Relaxed crystal structures

PbCu16Zn8Ge7S32 (P-4), relaxed in r2SCANh:
{"group": "P-4", "cell": {"a": 10.666, "c": 10.575}, "sites": [["Pb", "1a", 0, 0, 0], ["Ge", "1c", 0.5, 0.5, 0], ["Ge", "2g", 0, 0.5, 0.0001], ["Ge", "4h", 0.2509, 0.2512, 0.4991], ["Cu", "1b", 0, 0, 0.5], ["Cu", "1d", 0.5, 0.5, 0.5], ["Cu", "2g", 0, 0.5, 0.4994], ["Cu", "4h", 0.2526, 0.2537, -0.0006], ["Cu", "4h", 0.0002, 0.2539, 0.2556], ["Cu", "4h", 0.499, 0.2501, 0.2492], ["Zn", "4h", 0.0012, 0.2546, 0.7455], ["Zn", "4h", 0.5002, 0.2505, 0.7505], ["S", "4h", 0.138, 0.1341, 0.8628], ["S", "4h", 0.6236, 0.1204, 0.877], ["S", "4h", 0.1233, 0.6209, 0.8777], ["S", "4h", 0.6225, 0.619, 0.8772], ["S", "4h", 0.3742, 0.3712, 0.3768], ["S", "4h", 0.8716, 0.373, 0.38], ["S", "4h", 0.3768, 0.8685, 0.3803], ["S", "4h", 0.8724, 0.8703, 0.3778]]}

Cu16Zn8Ge7RuS32 (P-4), relaxed in r2SCANh:
{"group": "P-4", "cell": {"a": 10.617, "c": 10.51}, "sites": [["Ru", "1a", 0, 0, 0], ["Ge", "1c", 0.5, 0.5, 0], ["Ge", "2g", 0, 0.5, -0.0005], ["Ge", "4h", 0.2493, 0.2499, 0.4996], ["Cu", "1b", 0, 0, 0.5], ["Cu", "1d", 0.5, 0.5, 0.5], ["Cu", "2g", 0, 0.5, 0.4991], ["Cu", "4h", 0.2493, 0.2487, -0.0034], ["Cu", "4h", -0.0038, 0.2488, 0.2488], ["Cu", "4h", 0.4994, 0.2498, 0.25], ["Zn", "4h", 0.0022, 0.2496, 0.7503], ["Zn", "4h", 0.5011, 0.2495, 0.7506], ["S", "4h", 0.1236, 0.1205, 0.878], ["S", "4h", 0.6249, 0.1201, 0.8781], ["S", "4h", 0.1236, 0.6212, 0.8775], ["S", "4h", 0.6237, 0.6206, 0.877], ["S", "4h", 0.3736, 0.3706, 0.3776], ["S", "4h", 0.8734, 0.3705, 0.3772], ["S", "4h", 0.3746, 0.8706, 0.3782], ["S", "4h", 0.8739, 0.8705, 0.3766]]}

Cu16Zn7SnGe8S32 (P-4), relaxed in r2SCANh:
{"group": "P-4", "cell": {"a": 10.669, "c": 10.623}, "sites": [["Sn", "1a", 0, 0, 0], ["Zn", "1c", 0.5, 0.5, 0], ["Zn", "2g", 0, 0.5, 0.0002], ["Zn", "4h", 0.2516, 0.2508, 0.4995], ["Cu", "1b", 0, 0, 0.5], ["Cu", "1d", 0.5, 0.5, 0.5], ["Cu", "2g", 0, 0.5, 0.5077], ["Cu", "4h", 0.2539, 0.2527, 0.0037], ["Cu", "4h", -0.0048, 0.2518, 0.7442], ["Cu", "4h", 0.5003, 0.25, 0.7498], ["Ge", "4h", -0.0039, 0.2576, 0.2573], ["Ge", "4h", 0.5006, 0.2513, 0.2501], ["S", "4h", 0.1483, 0.1424, 0.8516], ["S", "4h", 0.6297, 0.1219, 0.8713], ["S", "4h", 0.1294, 0.623, 0.871], ["S", "4h", 0.6274, 0.6222, 0.8723], ["S", "4h", 0.3799, 0.3743, 0.3717], ["S", "4h", 0.8783, 0.3809, 0.3796], ["S", "4h", 0.3801, 0.8712, 0.3731], ["S", "4h", 0.8818, 0.8703, 0.3739]]}

Cu16Zn8Ge7TeS32 (P-4), relaxed in r2SCAN:
{"group": "P-4", "cell": {"a": 10.661, "c": 10.589}, "sites": [["Te", "1a", 0, 0, 0], ["Ge", "1c", 0.5, 0.5, 0], ["Ge", "2g", 0, 0.5, 0.0002], ["Ge", "4h", 0.2507, 0.2511, 0.4987], ["Cu", "1b", 0, 0, 0.5], ["Cu", "1d", 0.5, 0.5, 0.5], ["Cu", "2g", 0, 0.5, 0.4989], ["Cu", "4h", 0.2528, 0.2537, 0.0018], ["Cu", "4h", 0.0003, 0.2532, 0.2547], ["Cu", "4h", 0.4993, 0.2503, 0.2495], ["Zn", "4h", 0.0016, 0.2553, 0.7448], ["Zn", "4h", 0.4993, 0.2508, 0.7502], ["S", "4h", 0.1422, 0.1384, 0.861], ["S", "4h", 0.6244, 0.121, 0.876], ["S", "4h", 0.1243, 0.6211, 0.8767], ["S", "4h", 0.6238, 0.6194, 0.8772], ["S", "4h", 0.3754, 0.3718, 0.3763], ["S", "4h", 0.8729, 0.3731, 0.3798], ["S", "4h", 0.3785, 0.869, 0.3808], ["S", "4h", 0.8738, 0.8713, 0.3771]]}

PbCu12Zn6Ge5S24 (C2), relaxed in r2SCANh:
{"group": "C2", "cell": {"a": 16.881, "b": 10.595, "c": 10.677, "beta": 108.43}, "sites": [["Pb", "2a", 0, 0.0009, 0], ["Ge", "2b", 0, 0.0003, 0.5], ["Ge", "4c", 0.3314, 0.0015, 0.1666], ["Ge", "4c", 0.3343, -0.0006, 0.6661], ["Cu", "4c", 0.1682, -0.0009, 0.3387], ["Cu", "4c", 0.1668, 0.0019, 0.83], ["Cu", "2a", 0, 0.5015, 0], ["Cu", "2b", 0, 0.4988, 0.5], ["Cu", "4c", 0, 0.2571, 0.2545], ["Cu", "4c", 0.3329, 0.2499, 0.4151], ["Cu", "4c", 0.3315, 0.2444, 0.9145], ["Zn", "4c", 0.1696, 0.2566, 0.0832], ["Zn", "4c", 0.167, 0.2496, 0.5822], ["Zn", "4c", 0.5003, 0.2454, 0.2553], ["S", "4c", 0.0912, 0.8632, 0.1805], ["S", "4c", 0.0888, 0.1391, 0.9066], ["S", "4c", 0.0821, 0.8774, 0.6611], ["S", "4c", 0.0798, 0.1231, 0.416], ["S", "4c", 0.4134, 0.8806, 0.3297], ["S", "4c", 0.4129, 0.1224, 0.0845], ["S", "4c", 0.4158, 0.8789, 0.8288], ["S", "4c", 0.4129, 0.1198, 0.579], ["S", "4c", 0.7525, 0.8811, 0.995], ["S", "4c", 0.7488, 0.1238, 0.7506], ["S", "4c", 0.7482, 0.8764, 0.4924], ["S", "4c", 0.7476, 0.1198, 0.2538]]}

Cu15Zn8InGe8S32 (P-4), relaxed in r2SCANh:
{"group": "P-4", "cell": {"a": 10.794, "c": 10.438}, "sites": [["In", "1a", 0, 0, 0], ["Cu", "1c", 0.5, 0.5, 0], ["Cu", "2g", 0, 0.5, -0.0001], ["Cu", "4h", 0.2498, 0.2496, 0.5012], ["Ge", "1b", 0, 0, 0.5], ["Ge", "1d", 0.5, 0.5, 0.5], ["Ge", "2g", 0, 0.5, 0.5006], ["Ge", "4h", 0.2596, 0.2586, -0.0049], ["Cu", "4h", -0.0096, 0.2555, 0.747], ["Cu", "4h", 0.502, 0.2508, 0.7479], ["Zn", "4h", 0.003, 0.2577, 0.2526], ["Zn", "4h", 0.5008, 0.2505, 0.2522], ["S", "4h", 0.1534, 0.1577, 0.8484], ["S", "4h", 0.6263, 0.1324, 0.8804], ["S", "4h", 0.1301, 0.6283, 0.8798], ["S", "4h", 0.6187, 0.6223, 0.8743], ["S", "4h", 0.3767, 0.3785, 0.3796], ["S", "4h", 0.8771, 0.3826, 0.3789], ["S", "4h", 0.3778, 0.8814, 0.378], ["S", "4h", 0.8778, 0.8782, 0.3772]]}

PbCu12Zn6Ge5S24 (P1), relaxed in r2SCANh:
{"group": "P1", "cell": {"a": 9.972, "b": 9.957, "c": 10.701, "alpha": 105.5, "beta": 105.59, "gamma": 64.26}, "sites": [["Pb", "1a", 0.914, 0.4076, 0.0725], ["Zn", "1a", 0.0037, -0.0163, 0.0034], ["Zn", "1a", 0.5856, 0.0849, 0.9225], ["Zn", "1a", 0.9184, 0.4161, 0.5838], ["Zn", "1a", 0.5823, 0.0812, 0.4147], ["Zn", "1a", 0.2502, 0.7592, 0.2515], ["Zn", "1a", 0.2438, 0.7476, 0.7505], ["Ge", "1a", -0.0007, -0.0005, 0.4989], ["Ge", "1a", 0.3403, 0.3314, 0.1647], ["Ge", "1a", 0.658, 0.6743, 0.8263], ["Ge", "1a", 0.3353, 0.3337, 0.6667], ["Ge", "1a", 0.6612, 0.6743, 0.3398], ["Cu", "1a", 0.1722, 0.1594, 0.3362], ["Cu", "1a", 0.8352, 0.8308, 0.6639], ["Cu", "1a", 0.168, 0.1616, 0.8269], ["Cu", "1a", 0.8308, 0.8439, 0.1672], ["Cu", "1a", 0.4909, 0.5037, -0.0035], ["Cu", "1a", 0.5016, 0.4995, 0.5021], ["Cu", "1a", 0.7487, 0.2473, 0.2539], ["Cu", "1a", 0.7483, 0.2473, 0.7446], ["Cu", "1a", 0.0847, 0.5862, 0.4197], ["Cu", "1a", 0.4145, 0.9188, 0.5838], ["Cu", "1a", 0.0834, 0.5824, 0.9112], ["Cu", "1a", 0.4162, 0.9168, 0.0846], ["S", "1a", 0.2113, 0.9595, 0.1664], ["S", "1a", 0.0396, 0.787, 0.8292], ["S", "1a", 0.9627, 0.1826, 0.8937], ["S", "1a", 0.7892, 0.0491, 0.0855], ["S", "1a", 0.205, 0.9554, 0.6587], ["S", "1a", 0.0401, 0.796, 0.3382], ["S", "1a", 0.9585, 0.2029, 0.4179], ["S", "1a", 0.7958, 0.0406, 0.5799], ["S", "1a", 0.5364, 0.2943, 0.3318], ["S", "1a", 0.3704, 0.1293, 0.0046], ["S", "1a", 0.2857, 0.539, 0.0851], ["S", "1a", 0.1443, 0.3721, 0.263], ["S", "1a", 0.538, 0.2945, 0.8283], ["S", "1a", 0.3755, 0.129, 0.5074], ["S", "1a", 0.2944, 0.5345, 0.5829], ["S", "1a", 0.1338, 0.3715, 0.7474], ["S", "1a", 0.8677, 0.6481, 0.9902], ["S", "1a", 0.7077, 0.4645, 0.672], ["S", "1a", 0.6228, 0.8751, 0.748], ["S", "1a", 0.463, 0.7123, 0.9157], ["S", "1a", 0.8709, 0.6249, 0.4928], ["S", "1a", 0.6848, 0.4658, 0.1786], ["S", "1a", 0.6265, 0.8674, 0.2502], ["S", "1a", 0.4628, 0.7087, 0.4211]]}

PbCu12Zn6Ge5S24 (C2), relaxed in r2SCANh:
{"group": "C2", "cell": {"a": 16.958, "b": 10.885, "c": 10.636, "beta": 109.19}, "sites": [["Pb", "2a", 0, 0.0553, 0], ["Ge", "2b", 0, -0.0045, 0.5], ["Ge", "4c", 0.3247, -0.0084, 0.1722], ["Ge", "4c", 0.3351, 0.0033, 0.6653], ["Cu", "4c", 0.1837, 0.0321, 0.3711], ["Cu", "4c", 0.1644, 0.0055, 0.8288], ["Cu", "2a", 0, 0.4855, 0], ["Cu", "2b", 0, 0.5129, 0.5], ["Cu", "4c", -0.0002, 0.2702, 0.2595], ["Cu", "4c", 0.3332, 0.2523, 0.4145], ["Cu", "4c", 0.3327, 0.2304, 0.9197], ["Zn", "4c", 0.1762, 0.2679, 0.0781], ["Zn", "4c", 0.1664, 0.2487, 0.5796], ["Zn", "4c", 0.4888, 0.232, 0.2449], ["S", "4c", 0.0479, 0.8163, 0.0942], ["S", "4c", 0.1028, 0.1668, 0.8925], ["S", "4c", 0.0825, 0.8767, 0.6652], ["S", "4c", 0.0761, 0.1215, 0.4131], ["S", "4c", 0.412, 0.8859, 0.343], ["S", "4c", 0.4057, 0.0977, 0.0867], ["S", "4c", 0.4122, 0.877, 0.8238], ["S", "4c", 0.4138, 0.1272, 0.5837], ["S", "4c", 0.7646, 0.8837, 0.9945], ["S", "4c", 0.7507, 0.1268, 0.7522], ["S", "4c", 0.7485, 0.8786, 0.4931], ["S", "4c", 0.7467, 0.1198, 0.2564]]}
